Relaxed structures from a DFT study of the Frank partial of vacancy type in C (Fd-3m)

They can include metastable forms and reference structures, such as a clean host or a free molecule. Learned potentials proposed many of the starting structures, and made any amorphous part.

A clean dipole's atoms and cell (C308), relaxed in r2SCAN:
308
Lattice="13.9855 -13.1777 -1.5487 12.4899 13.1777 1.0906 0 0 5.0343" pbc="T T T"
C 22.397 -2.442 -0.459
C 19.457 -2.108 -0.463
C 23.874 -1.867 -0.461
C 20.948 -4.658 -0.411
C 22.405 -4.023 -0.437
C 12.118 -11.338 -0.27
C 13.613 -10.821 -0.269
C 13.616 -9.279 -0.263
C 15.106 -8.747 -0.273
C 15.106 -7.211 -0.274
C 19.51 -6.926 -0.34
C 16.584 -6.631 -0.292
C 16.575 -5.094 -0.291
C 13.619 -4.736 -0.256
C 18.043 -4.44 -0.322
C 18.011 -2.887 -0.316
C 10.753 -2.689 -0.251
C 10.848 -1.231 -0.294
C 12.226 -0.745 -0.253
C 10.642 -8.714 -0.232
C 10.656 -7.168 -0.225
C 12.142 -6.73 -0.244
C 7.725 -6.396 -0.154
C 12.152 -5.223 -0.245
C 9.217 -4.504 -0.208
C 13.611 -3.244 -0.25
C 9.258 -2.993 -0.234
C 15.036 -2.714 -0.247
C 14.94 -1.242 -0.203
C 16.274 -0.708 -0.153
C 7.738 -4.834 -0.147
C 4.829 -4.016 -0.06
C 16.266 0.734 -0.119
C 4.854 -2.416 -0.031
C 6.341 -1.977 -0.032
C 1.859 -0.248 0.021
C 17.714 0.92 -0.047
C 4.8 0.307 0.094
C 6.254 -0.17 0.184
C 20.225 0.179 0.633
C 21.678 -0.299 0.724
C 20.197 -2.578 0.806
C 21.661 -1.942 0.792
C 26.105 -0.258 0.805
C 24.62 0.257 0.797
C 20.138 1.985 0.849
C 21.625 2.424 0.849
C 18.779 -6.461 0.927
C 18.773 -4.892 0.918
C 20.213 -4.191 0.85
C 8.764 -0.911 0.864
C 10.213 -0.725 0.936
C 21.649 4.024 0.878
C 14.358 -11.335 0.987
C 15.848 -10.794 0.987
C 11.38 -9.255 1.014
C 15.846 -9.241 0.981
C 12.873 -8.77 1.003
C 17.323 -8.662 0.967
C 12.88 -7.242 1.006
C 17.319 -7.102 0.958
C 14.365 -6.727 0.992
C 9.926 -6.607 1.047
C 14.361 -5.213 0.995
C 9.942 -5.081 1.041
C 11.427 -4.7 1.019
C 15.83 -4.646 0.981
C 11.451 -3.216 1.01
C 15.797 -3.144 0.996
C 12.893 -2.744 1.012
C 17.252 -2.495 0.988
C 8.551 -2.383 1.024
C 12.894 -1.248 1.017
C 14.263 -0.747 1.05
C 10.204 0.717 0.971
C 11.539 1.25 1.021
C 17.261 4.513 1.026
C 18.74 4.843 0.965
C 18.754 6.405 0.971
C 15.823 7.177 1.043
C 15.836 8.723 1.049
C 8.452 -6.993 1.081
C 7.013 -4.22 1.145
C 17.045 -1.031 1.113
C 14.253 0.753 1.07
C 15.631 1.239 1.111
C 11.443 2.723 1.065
C 15.726 2.698 1.068
C 8.467 2.896 1.133
C 17.221 3.002 1.052
C 12.868 3.253 1.068
C 8.436 4.449 1.14
C 12.86 4.744 1.073
C 9.904 5.103 1.109
C 14.327 5.231 1.063
C 9.895 6.64 1.11
C 14.336 6.738 1.062
C 11.373 7.22 1.092
C 11.373 8.756 1.091
C 12.863 9.288 1.081
C 12.865 10.829 1.087
C 14.361 11.346 1.087
C 5.551 -4.607 1.175
C 7.054 -2.617 1.16
C 2.618 -2.36 1.247
C 4.11 -1.859 1.25
C 5.531 4.667 1.228
C 6.969 6.934 1.158
C 4.074 -0.237 1.318
C 18.122 0.092 1.315
C 2.6 0.281 1.293
C 2.604 1.875 1.278
C 7.021 2.116 1.281
C 4.081 2.45 1.277
C 4.074 4.032 1.255
C 6.973 0.417 1.533
C 19.506 -0.408 1.802
C 23.879 -0.272 2.042
C 8.356 -0.084 2.02
C 22.404 0.246 2.017
C 20.948 -4.658 2.106
C 22.405 -4.023 2.08
C 22.397 -2.442 2.058
C 19.457 -2.108 2.054
C 23.874 -1.867 2.056
C 22.369 1.867 2.085
C 23.861 2.368 2.087
C 12.118 -11.338 2.248
C 13.613 -10.821 2.248
C 15.106 -8.747 2.244
C 15.106 -7.211 2.243
C 19.51 -6.926 2.177
C 16.584 -6.631 2.225
C 16.575 -5.094 2.226
C 18.043 -4.44 2.195
C 18.011 -2.887 2.201
C 10.848 -1.231 2.223
C 9.434 1.04 2.222
C 19.425 2.625 2.175
C 19.465 4.229 2.19
C 20.928 4.615 2.16
C 13.616 -9.279 2.254
C 10.642 -8.714 2.285
C 10.656 -7.168 2.292
C 12.142 -6.73 2.273
C 12.152 -5.223 2.272
C 13.619 -4.736 2.261
C 9.217 -4.504 2.309
C 13.611 -3.244 2.267
C 9.258 -2.993 2.283
C 10.753 -2.689 2.266
C 15.036 -2.714 2.27
C 14.94 -1.242 2.314
C 12.226 -0.745 2.265
C 12.215 0.755 2.285
C 13.585 1.257 2.318
C 17.927 2.392 2.311
C 9.227 2.504 2.347
C 13.585 2.752 2.323
C 10.682 3.153 2.339
C 15.028 3.225 2.325
C 15.051 4.709 2.316
C 16.536 5.09 2.294
C 12.117 5.222 2.34
C 16.553 6.616 2.288
C 12.114 6.736 2.343
C 18.027 7.002 2.254
C 13.598 7.251 2.329
C 13.605 8.779 2.332
C 15.099 9.263 2.321
C 10.63 10.803 2.348
C 12.12 11.343 2.348
C 7.725 -6.396 2.363
C 7.738 -4.834 2.37
C 16.274 -0.708 2.364
C 16.266 0.734 2.398
C 10.648 4.654 2.354
C 7.705 4.9 2.417
C 7.699 6.47 2.408
C 9.159 7.111 2.377
C 9.156 8.67 2.368
C 10.632 9.25 2.353
C 4.829 -4.016 2.457
C 4.854 -2.416 2.486
C 6.341 -1.977 2.485
C 1.859 -0.248 2.538
C 0.374 0.267 2.53
C 17.714 0.92 2.47
C 4.818 1.951 2.543
C 6.282 2.587 2.529
C 6.265 4.199 2.485
C 4.8 0.307 2.611
C 6.254 -0.17 2.702
C 21.678 -0.299 3.241
C 20.225 0.179 3.15
C 20.197 -2.578 3.323
C 21.661 -1.942 3.309
C 26.105 -0.258 3.322
C 24.62 0.257 3.314
C 18.779 -6.461 3.444
C 18.773 -4.892 3.435
C 20.213 -4.191 3.367
C 8.764 -0.911 3.382
C 20.138 1.985 3.366
C 21.625 2.424 3.366
C 21.649 4.024 3.395
C 14.358 -11.335 3.504
C 15.848 -10.794 3.504
C 11.38 -9.255 3.531
C 15.846 -9.241 3.499
C 12.873 -8.77 3.52
C 17.323 -8.662 3.484
C 12.88 -7.242 3.523
C 17.319 -7.102 3.475
C 14.365 -6.727 3.509
C 14.361 -5.213 3.512
C 11.427 -4.7 3.536
C 15.83 -4.646 3.498
C 11.451 -3.216 3.527
C 15.797 -3.144 3.513
C 12.893 -2.744 3.529
C 17.252 -2.495 3.505
C 8.551 -2.383 3.541
C 12.894 -1.248 3.534
C 10.213 -0.725 3.454
C 10.204 0.717 3.488
C 11.539 1.25 3.538
C 17.261 4.513 3.543
C 18.74 4.843 3.482
C 18.754 6.405 3.489
C 8.452 -6.993 3.598
C 9.926 -6.607 3.564
C 9.942 -5.081 3.558
C 17.045 -1.031 3.63
C 14.263 -0.747 3.567
C 14.253 0.753 3.587
C 15.631 1.239 3.629
C 11.443 2.723 3.582
C 15.726 2.698 3.586
C 17.221 3.002 3.569
C 12.868 3.253 3.585
C 12.86 4.744 3.591
C 9.904 5.103 3.626
C 14.327 5.231 3.58
C 9.895 6.64 3.627
C 14.336 6.738 3.579
C 11.373 7.22 3.609
C 15.823 7.177 3.56
C 15.836 8.723 3.567
C 11.373 8.756 3.608
C 12.863 9.288 3.598
C 12.865 10.829 3.604
C 14.361 11.346 3.604
C 5.551 -4.607 3.692
C 7.013 -4.22 3.662
C 7.054 -2.617 3.677
C 8.467 2.896 3.651
C 8.436 4.449 3.657
C 5.531 4.667 3.745
C 6.969 6.934 3.675
C 2.618 -2.36 3.765
C 4.11 -1.859 3.767
C 4.074 -0.237 3.835
C 18.122 0.092 3.832
C 2.6 0.281 3.81
C 2.604 1.875 3.796
C 7.021 2.116 3.798
C 4.081 2.45 3.794
C 4.074 4.032 3.772
C 6.973 0.417 4.05
C 19.506 -0.408 4.319
C 8.356 -0.084 4.537
C 22.404 0.246 4.534
C 23.879 -0.272 4.559
C 22.369 1.867 4.602
C 23.861 2.368 4.605
C 9.434 1.04 4.739
C 19.425 2.625 4.692
C 19.465 4.229 4.707
C 20.928 4.615 4.677
C 12.215 0.755 4.802
C 13.585 1.257 4.835
C 17.927 2.392 4.828
C 13.585 2.752 4.84
C 15.028 3.225 4.842
C 15.051 4.709 4.833
C 16.536 5.09 4.811
C 16.553 6.616 4.805
C 18.027 7.002 4.771
C 13.598 7.251 4.846
C 13.605 8.779 4.849
C 15.099 9.263 4.838
C 9.227 2.504 4.864
C 10.682 3.153 4.856
C 10.648 4.654 4.871
C 7.705 4.9 4.934
C 12.117 5.222 4.857
C 7.699 6.47 4.925
C 12.114 6.736 4.86
C 9.159 7.111 4.894
C 9.156 8.67 4.885
C 10.632 9.25 4.871
C 10.63 10.803 4.865
C 12.12 11.343 4.865
C 0.374 0.267 5.047
C 6.282 2.587 5.046
C 6.265 4.199 5.002
C 4.818 1.951 5.06

A clean dipole's atoms and cell (C308), relaxed in r2SCAN:
308
Lattice="13.5321 -13.3728 -1.0307 12.6822 13.3728 1.1861 0 0 5.0343" pbc="T T T"
C 2.155 -1.894 0.046
C 2.24 -0.298 0.02
C 10.762 -7.251 0.147
C 7.865 -6.504 0.126
C 12.244 -5.29 0.143
C 7.892 -4.97 0.127
C 13.693 -4.828 0.142
C 9.358 -4.588 0.144
C 4.997 -4.181 0.087
C 13.7 -3.306 0.126
C 15.126 -2.822 0.119
C 10.863 -2.685 0.138
C 5.051 -2.623 0.074
C 6.515 -2.265 0.066
C 15.17 -1.313 0.053
C 10.921 -1.184 0.134
C 12.364 -0.732 0.107
C 23.91 -0.227 0.144
C 12.107 -11.49 0.185
C 13.619 -11.001 0.187
C 13.653 -9.444 0.173
C 15.141 -8.939 0.173
C 10.733 -8.797 0.154
C 15.143 -7.388 0.165
C 12.227 -6.821 0.151
C 16.606 -6.834 0.168
C 16.589 -5.299 0.166
C 18.034 -4.676 0.189
C 20.937 -4.744 0.241
C 22.374 -4.027 0.216
C 17.97 -3.173 0.202
C 9.397 -3.065 0.151
C 22.335 -2.393 0.212
C 23.856 -1.837 0.191
C 8.06 -0.444 0.155
C 19.277 -2.323 0.428
C 7.667 2.312 0.988
C 3.089 1.826 1.226
C 4.609 2.382 1.205
C 8.975 3.163 1.215
C 4.571 4.016 1.201
C 6.007 4.733 1.176
C 8.91 4.665 1.228
C 5.989 6.302 1.206
C 10.339 6.823 1.248
C 7.423 7.06 1.241
C 11.804 8.928 1.244
C 13.292 9.433 1.244
C 13.325 10.99 1.229
C 2.879 -2.445 1.314
C 4.388 -2.01 1.325
C 13.052 -1.262 1.35
C 17.182 -1.33 1.297
C 14.478 -0.79 1.321
C 4.542 -0.375 1.301
C 3.034 0.216 1.273
C 18.885 0.433 1.262
C 14.581 0.722 1.309
C 16.023 1.174 1.283
C 21.893 2.612 1.343
C 16.082 2.674 1.279
C 11.818 2.811 1.298
C 17.547 3.054 1.266
C 13.244 3.295 1.29
C 21.947 4.17 1.33
C 17.586 4.578 1.273
C 13.251 4.818 1.274
C 19.052 4.959 1.29
C 10.356 5.288 1.25
C 14.701 5.279 1.274
C 19.079 6.493 1.291
C 14.718 6.81 1.266
C 16.182 7.24 1.27
C 11.801 7.377 1.252
C 16.212 8.786 1.263
C 11.396 -10.933 1.434
C 11.446 -9.364 1.421
C 15.879 -9.449 1.435
C 12.926 -8.909 1.425
C 17.358 -8.879 1.429
C 12.946 -7.363 1.416
C 17.344 -7.306 1.43
C 8.582 -7.08 1.389
C 14.409 -6.881 1.418
C 10.047 -6.687 1.399
C 18.795 -6.639 1.434
C 14.409 -5.351 1.409
C 10.073 -5.157 1.398
C 5.71 -4.758 1.357
C 15.847 -4.835 1.415
C 11.534 -4.746 1.398
C 7.173 -4.374 1.375
C 15.816 -3.331 1.401
C 11.563 -3.229 1.39
C 7.212 -2.812 1.381
C 13.004 -2.779 1.379
C 17.208 -2.799 1.417
C 8.677 -2.476 1.422
C 18.573 -0.967 1.421
C 10.214 -0.64 1.399
C 21.649 -0.123 1.41
C 24.704 0.287 1.397
C 10.329 0.828 1.417
C 11.774 1.302 1.363
C 20.43 2.255 1.351
C 14.351 -11.535 1.454
C 18.773 -5.099 1.451
C 20.205 -4.316 1.51
C 21.573 -1.92 1.479
C 8.703 -0.947 1.453
C 20.123 -2.734 1.589
C 20.345 0.742 1.704
C 6.824 2.672 2.325
C 6.745 4.296 2.405
C 12.657 13.11 2.444
C 16.506 -0.833 2.541
C 2.238 -0.298 2.53
C 0.75 0.253 2.513
C 16.675 0.65 2.546
C 18.14 1.026 2.501
C 5.376 1.895 2.462
C 2.342 2.355 2.479
C 18.236 2.517 2.534
C 9.712 2.792 2.537
C 15.386 3.216 2.543
C 11.118 3.318 2.539
C 15.413 4.734 2.535
C 11.094 4.824 2.521
C 8.173 5.083 2.476
C 16.874 5.142 2.536
C 12.534 5.34 2.525
C 8.149 6.627 2.495
C 16.899 6.675 2.534
C 12.534 6.87 2.516
C 18.364 7.069 2.545
C 9.6 7.295 2.503
C 13.999 7.353 2.518
C 9.586 8.869 2.504
C 14.02 8.901 2.509
C 11.064 9.438 2.498
C 15.504 9.357 2.513
C 11.069 11.007 2.484
C 12.59 11.524 2.478
C 7.865 -6.504 2.637
C 7.893 -4.971 2.636
C 9.36 -4.593 2.649
C 4.998 -4.179 2.607
C 13.695 -3.308 2.646
C 15.114 -2.822 2.641
C 10.865 -2.688 2.645
C 5.054 -2.619 2.607
C 2.155 -1.894 2.56
C 15.12 -1.308 2.59
C 10.925 -1.188 2.636
C 12.372 -0.734 2.611
C 5.307 0.11 2.591
C 22.504 0.335 2.636
C 12.479 0.778 2.599
C 13.903 1.249 2.573
C 22.593 2.003 2.61
C 13.945 2.767 2.552
C 19.709 2.895 2.557
C 19.759 4.401 2.559
C 21.234 4.757 2.577
C 12.108 -11.49 2.705
C 13.62 -11.002 2.707
C 13.653 -9.445 2.691
C 15.14 -8.941 2.69
C 10.732 -8.798 2.671
C 15.142 -7.391 2.682
C 10.762 -7.251 2.664
C 12.226 -6.821 2.669
C 16.603 -6.839 2.685
C 12.242 -5.291 2.661
C 16.586 -5.311 2.682
C 13.691 -4.829 2.661
C 18.031 -4.705 2.7
C 22.374 -4.027 2.735
C 17.971 -3.237 2.711
C 9.399 -3.075 2.655
C 22.335 -2.403 2.73
C 6.522 -2.263 2.672
C 23.865 -1.842 2.709
C 23.945 -0.231 2.664
C 9.671 1.347 2.736
C 20.934 -4.734 2.76
C 8.015 -0.344 2.817
C 19.344 -2.424 2.906
C 6.607 -0.755 3.048
C 18.69 -1.088 3.06
C 20.337 0.744 3.403
C 8.254 1.078 3.392
C 7.6 2.413 3.545
C 18.929 0.333 3.635
C 17.274 -1.358 3.715
C 3.08 1.831 3.742
C 4.609 2.392 3.721
C 8.973 3.226 3.74
C 4.57 4.017 3.716
C 6.01 4.723 3.691
C 5.991 6.302 3.721
C 13.325 10.991 3.744
C 2.867 -2.451 3.831
C 4.351 -2.014 3.841
C 4.441 -0.345 3.815
C 2.999 0.221 3.787
C 14.572 0.723 3.84
C 16.019 1.177 3.815
C 20.423 2.253 3.779
C 21.89 2.608 3.844
C 16.079 2.677 3.807
C 11.83 2.811 3.81
C 17.545 3.064 3.796
C 13.249 3.297 3.805
C 21.946 4.168 3.844
C 17.584 4.582 3.802
C 8.914 4.694 3.751
C 13.254 4.819 3.79
C 19.051 4.961 3.815
C 10.358 5.3 3.769
C 14.702 5.28 3.79
C 19.079 6.493 3.814
C 10.341 6.828 3.766
C 14.718 6.81 3.782
C 7.421 7.061 3.76
C 16.183 7.241 3.787
C 11.802 7.38 3.769
C 16.213 8.787 3.78
C 11.804 8.93 3.761
C 13.292 9.434 3.76
C 11.441 -9.367 3.938
C 12.924 -8.911 3.943
C 17.359 -8.88 3.947
C 12.946 -7.364 3.933
C 17.344 -7.305 3.948
C 8.58 -7.08 3.906
C 14.41 -6.881 3.935
C 10.045 -6.686 3.918
C 14.41 -5.351 3.926
C 10.07 -5.153 3.916
C 5.711 -4.767 3.874
C 15.851 -4.834 3.93
C 11.531 -4.744 3.916
C 7.186 -4.411 3.892
C 15.826 -3.329 3.912
C 11.558 -3.227 3.909
C 7.235 -2.906 3.894
C 12.999 -2.777 3.899
C 17.232 -2.802 3.914
C 8.708 -2.528 3.918
C 13.041 -1.26 3.878
C 8.805 -1.037 3.95
C 14.466 -0.789 3.852
C 10.27 -0.66 3.906
C 21.637 -0.121 3.86
C 24.707 0.287 3.921
C 10.438 0.823 3.911
C 11.824 1.297 3.861
C 14.354 -11.535 3.973
C 11.383 -10.938 3.951
C 15.88 -9.449 3.953
C 18.795 -6.638 3.956
C 18.771 -5.093 3.975
C 20.199 -4.307 4.047
C 21.568 -1.906 3.99
C 20.12 -2.682 4.126
C 6.6 -0.752 4.747
C 6.822 2.724 4.862
C 6.739 4.305 4.941
C 16.615 -0.838 5.034
C 5.295 0.112 5.041
C 0.755 0.253 5.037
C 18.242 0.936 4.998
C 8.371 0.956 5.03
C 5.371 1.909 4.972
C 2.343 2.355 4.998
C 18.267 2.466 5.029
C 9.737 2.788 5.034
C 11.097 4.825 5.036
C 8.171 5.088 5
C 12.535 5.341 5.042
C 8.149 6.628 5.017
C 12.535 6.87 5.033
C 9.6 7.295 5.021
C 13.998 7.353 5.035
C 9.587 8.869 5.022
C 14.019 8.899 5.026
C 11.065 9.438 5.016
C 15.499 9.353 5.03
C 11.07 11.007 5.002
C 12.593 11.524 4.997
C 12.662 13.109 4.969
C 16.731 0.629 5.052
C 12.466 0.779 5.13
C 13.892 1.251 5.101
C 22.556 1.999 5.127
C 13.94 2.768 5.072
C 19.732 2.801 5.07
C 15.382 3.219 5.061
C 11.128 3.32 5.05
C 19.771 4.363 5.076
C 15.411 4.736 5.053
C 21.235 4.748 5.095
C 16.872 5.147 5.053
C 16.897 6.676 5.052
C 18.362 7.07 5.063
C 22.402 0.364 5.151
C 9.763 1.319 5.154

A clean dipole's atoms and cell (C312), relaxed in r2SCAN:
312
Lattice="13.9866 -13.3342 -1.2586 12.5016 13.3342 1.2586 0 0 5.0343" pbc="T T T"
C 10.198 -3.238 -0.076
C 11.645 -2.777 -0.073
C 15.918 -2.743 -0.055
C 7.292 -2.381 -0.093
C 11.678 -1.267 -0.104
C 15.803 -1.262 -0.109
C 10.079 -9.334 0.036
C 11.57 -8.879 0.033
C 11.587 -7.334 0.007
C 16.021 -7.283 0.027
C 13.065 -6.848 0.005
C 17.491 -6.668 0.026
C 8.652 -6.618 -0.011
C 13.068 -5.323 -0.021
C 8.675 -5.091 -0.035
C 17.475 -5.122 0.005
C 14.523 -4.801 -0.021
C 10.161 -4.73 -0.043
C 18.944 -4.442 0.014
C 5.733 -4.207 0.016
C 14.499 -3.293 -0.05
C 18.903 -2.891 0.002
C 5.782 -2.608 0.028
C 13.046 -11.491 0.083
C 14.544 -10.956 0.081
C 14.543 -9.4 0.054
C 16.027 -8.837 0.053
C 21.865 -4.643 0.06
C 23.324 -2.442 0.098
C 20.361 -2.103 0.135
C 2.816 -1.867 0.087
C 24.813 -0.277 0.121
C 1.302 0.268 0.121
C 2.785 -0.249 0.153
C 23.33 0.24 0.153
C 20.403 -0.413 0.391
C 5.712 0.404 0.391
C 7.111 -0.085 0.892
C 19.004 0.076 0.892
C 9.618 -1.239 1.107
C 17.919 -1.046 1.095
C 11.007 -0.755 1.141
C 15.108 0.746 1.141
C 8.197 1.037 1.095
C 16.497 1.23 1.107
C 10.879 -5.272 1.227
C 15.267 -5.275 1.249
C 12.342 -4.809 1.226
C 7.95 -4.505 1.216
C 12.35 -3.297 1.198
C 16.683 -3.171 1.221
C 8 -2.995 1.178
C 13.776 -2.793 1.197
C 9.503 -2.701 1.169
C 18.139 -2.507 1.22
C 13.743 -1.277 1.165
C 15.118 -0.765 1.151
C 10.997 0.756 1.151
C 12.372 1.268 1.165
C 7.977 2.498 1.22
C 16.612 2.692 1.169
C 12.339 2.784 1.197
C 18.115 2.986 1.178
C 9.432 3.162 1.221
C 13.765 3.288 1.198
C 18.166 4.496 1.216
C 13.773 4.8 1.226
C 10.848 5.266 1.249
C 15.236 5.263 1.227
C 12.298 -10.967 1.333
C 12.308 -9.409 1.303
C 16.769 -9.325 1.323
C 13.8 -8.895 1.301
C 9.356 -8.754 1.279
C 18.237 -8.7 1.319
C 13.803 -7.353 1.275
C 9.379 -7.199 1.257
C 18.228 -7.129 1.294
C 10.86 -6.792 1.254
C 15.279 -6.805 1.275
C 19.686 -6.447 1.287
C 19.676 -4.885 1.286
C 6.461 -4.819 1.256
C 16.728 -4.68 1.25
C 21.126 -4.178 1.328
C 3.563 -2.418 1.328
C 5.064 -1.972 1.344
C 21.051 1.963 1.344
C 22.552 2.409 1.328
C 4.989 4.169 1.328
C 9.387 4.671 1.25
C 19.654 4.81 1.257
C 6.44 4.876 1.286
C 6.43 6.438 1.287
C 19.675 6.363 1.255
C 10.837 6.796 1.275
C 15.255 6.782 1.254
C 7.888 7.119 1.294
C 16.737 7.19 1.257
C 12.312 7.344 1.275
C 16.759 8.744 1.279
C 12.316 8.886 1.301
C 9.347 9.315 1.323
C 13.807 9.4 1.303
C 13.817 10.957 1.333
C 15.29 -11.469 1.35
C 21.105 -2.574 1.375
C 22.582 -1.941 1.373
C 0.558 -0.262 1.371
C 22.597 -0.303 1.448
C 3.518 0.294 1.448
C 25.557 0.253 1.371
C 3.533 1.932 1.373
C 5.01 2.565 1.375
C 10.825 11.46 1.35
C 4.983 -0.188 1.551
C 21.132 0.179 1.551
C 7.524 -0.913 2.259
C 8.979 -0.731 2.334
C 17.136 0.722 2.334
C 18.591 0.904 2.259
C 10.198 -3.238 2.441
C 11.645 -2.777 2.445
C 7.292 -2.381 2.424
C 11.678 -1.267 2.413
C 15.803 -1.262 2.408
C 13.062 -0.767 2.42
C 17.143 -0.723 2.362
C 8.973 0.714 2.362
C 13.053 0.758 2.42
C 10.312 1.253 2.408
C 14.437 1.258 2.413
C 18.823 2.372 2.425
C 14.47 2.768 2.445
C 15.917 3.229 2.441
C 11.587 -7.334 2.524
C 16.021 -7.283 2.544
C 13.065 -6.848 2.522
C 17.491 -6.668 2.543
C 8.652 -6.618 2.506
C 13.068 -5.323 2.496
C 8.675 -5.09 2.483
C 17.475 -5.122 2.522
C 14.523 -4.801 2.496
C 10.161 -4.73 2.474
C 18.944 -4.442 2.531
C 5.733 -4.207 2.533
C 14.499 -3.293 2.467
C 18.903 -2.891 2.52
C 15.918 -2.743 2.462
C 5.782 -2.608 2.545
C 20.334 2.599 2.545
C 10.198 2.734 2.462
C 7.213 2.882 2.52
C 11.616 3.284 2.467
C 20.382 4.197 2.534
C 7.171 4.433 2.531
C 15.954 4.721 2.474
C 11.593 4.792 2.496
C 8.64 5.113 2.522
C 17.44 5.081 2.483
C 13.047 5.314 2.496
C 17.464 6.609 2.506
C 8.624 6.659 2.543
C 13.051 6.839 2.522
C 18.942 6.963 2.514
C 10.095 7.274 2.544
C 14.529 7.325 2.524
C 13.046 -11.491 2.6
C 14.544 -10.956 2.598
C 14.543 -9.4 2.571
C 10.079 -9.334 2.553
C 11.57 -8.879 2.55
C 16.027 -8.837 2.571
C 21.865 -4.643 2.578
C 23.324 -2.442 2.615
C 2.816 -1.867 2.604
C 24.813 -0.277 2.638
C 1.302 0.268 2.639
C 23.299 1.857 2.604
C 2.791 2.433 2.615
C 10.088 8.828 2.571
C 14.545 8.87 2.55
C 16.036 9.325 2.553
C 11.573 9.391 2.571
C 11.572 10.947 2.598
C 13.069 11.482 2.6
C 20.361 -2.103 2.652
C 2.785 -0.249 2.67
C 23.33 0.24 2.67
C 5.754 2.094 2.652
C 20.403 -0.413 2.908
C 5.712 0.404 2.908
C 7.111 -0.085 3.409
C 19.004 0.076 3.409
C 9.618 -1.239 3.624
C 17.919 -1.046 3.612
C 8.197 1.037 3.612
C 16.497 1.23 3.624
C 10.879 -5.272 3.744
C 12.342 -4.809 3.743
C 7.95 -4.505 3.733
C 12.35 -3.297 3.715
C 16.683 -3.171 3.738
C 8 -2.995 3.695
C 13.776 -2.793 3.714
C 9.503 -2.701 3.686
C 18.139 -2.507 3.737
C 13.743 -1.277 3.683
C 11.007 -0.755 3.659
C 15.118 -0.765 3.668
C 15.108 0.746 3.659
C 10.997 0.756 3.668
C 12.372 1.268 3.683
C 7.977 2.498 3.737
C 16.612 2.692 3.686
C 12.339 2.784 3.714
C 18.115 2.986 3.695
C 9.432 3.162 3.738
C 13.765 3.288 3.715
C 18.166 4.496 3.733
C 13.773 4.8 3.743
C 15.236 5.263 3.744
C 12.298 -10.967 3.85
C 12.308 -9.409 3.82
C 16.769 -9.325 3.841
C 13.8 -8.895 3.818
C 9.356 -8.753 3.796
C 18.237 -8.7 3.836
C 13.803 -7.353 3.792
C 9.379 -7.199 3.775
C 18.228 -7.129 3.811
C 10.86 -6.792 3.771
C 15.279 -6.805 3.792
C 19.686 -6.447 3.804
C 15.267 -5.275 3.766
C 19.676 -4.885 3.803
C 6.461 -4.819 3.774
C 16.728 -4.68 3.767
C 21.126 -4.178 3.845
C 3.563 -2.418 3.845
C 22.552 2.409 3.845
C 4.989 4.169 3.845
C 9.387 4.671 3.767
C 19.654 4.81 3.774
C 6.44 4.876 3.803
C 10.848 5.266 3.766
C 6.43 6.438 3.804
C 19.675 6.363 3.772
C 10.837 6.796 3.792
C 15.255 6.782 3.771
C 7.888 7.119 3.811
C 16.737 7.19 3.775
C 12.312 7.344 3.792
C 16.759 8.744 3.796
C 12.316 8.886 3.818
C 9.347 9.315 3.841
C 13.807 9.4 3.82
C 13.817 10.957 3.85
C 15.29 -11.469 3.867
C 21.105 -2.574 3.892
C 5.064 -1.972 3.861
C 22.582 -1.941 3.89
C 0.558 -0.262 3.888
C 25.557 0.253 3.888
C 3.533 1.932 3.89
C 21.051 1.963 3.861
C 5.01 2.565 3.892
C 10.825 11.46 3.867
C 22.597 -0.303 3.965
C 3.518 0.294 3.965
C 4.983 -0.188 4.068
C 21.132 0.179 4.068
C 7.524 -0.913 4.776
C 18.592 0.904 4.776
C 13.062 -0.767 4.937
C 8.979 -0.731 4.851
C 17.143 -0.723 4.879
C 8.973 0.714 4.879
C 17.136 0.722 4.851
C 13.053 0.758 4.937
C 10.312 1.253 4.926
C 14.437 1.258 4.93
C 18.823 2.372 4.942
C 10.198 2.734 4.98
C 14.47 2.768 4.962
C 7.213 2.882 5.037
C 15.917 3.229 4.958
C 11.616 3.284 4.985
C 7.171 4.433 5.049
C 15.954 4.721 4.991
C 11.593 4.792 5.013
C 8.64 5.113 5.039
C 17.44 5.081 5
C 13.047 5.314 5.013
C 17.464 6.609 5.023
C 13.051 6.839 5.04
C 18.942 6.963 5.031
C 14.529 7.325 5.041
C 23.299 1.857 5.121
C 2.791 2.433 5.133
C 20.334 2.599 5.062
C 20.382 4.197 5.051
C 8.624 6.659 5.061
C 10.095 7.274 5.061
C 10.088 8.828 5.088
C 14.545 8.87 5.067
C 16.036 9.325 5.07
C 11.573 9.391 5.088
C 11.572 10.947 5.115
C 13.069 11.482 5.117
C 5.754 2.094 5.169

The stacking fault alone (C12), relaxed in r2SCAN:
{"group": "R-3m", "cell": {"a": 2.517, "c": 37.166}, "sites": [["C", "6c", 0, 0, 0.0622], ["C", "6c", 0, 0, 0.1037], ["C", "6c", 0, 0, 0.1737], ["C", "6c", 0, 0, 0.2157], ["C", "6c", 0, 0, 0.3403], ["C", "6c", 0, 0, 0.3817]]}
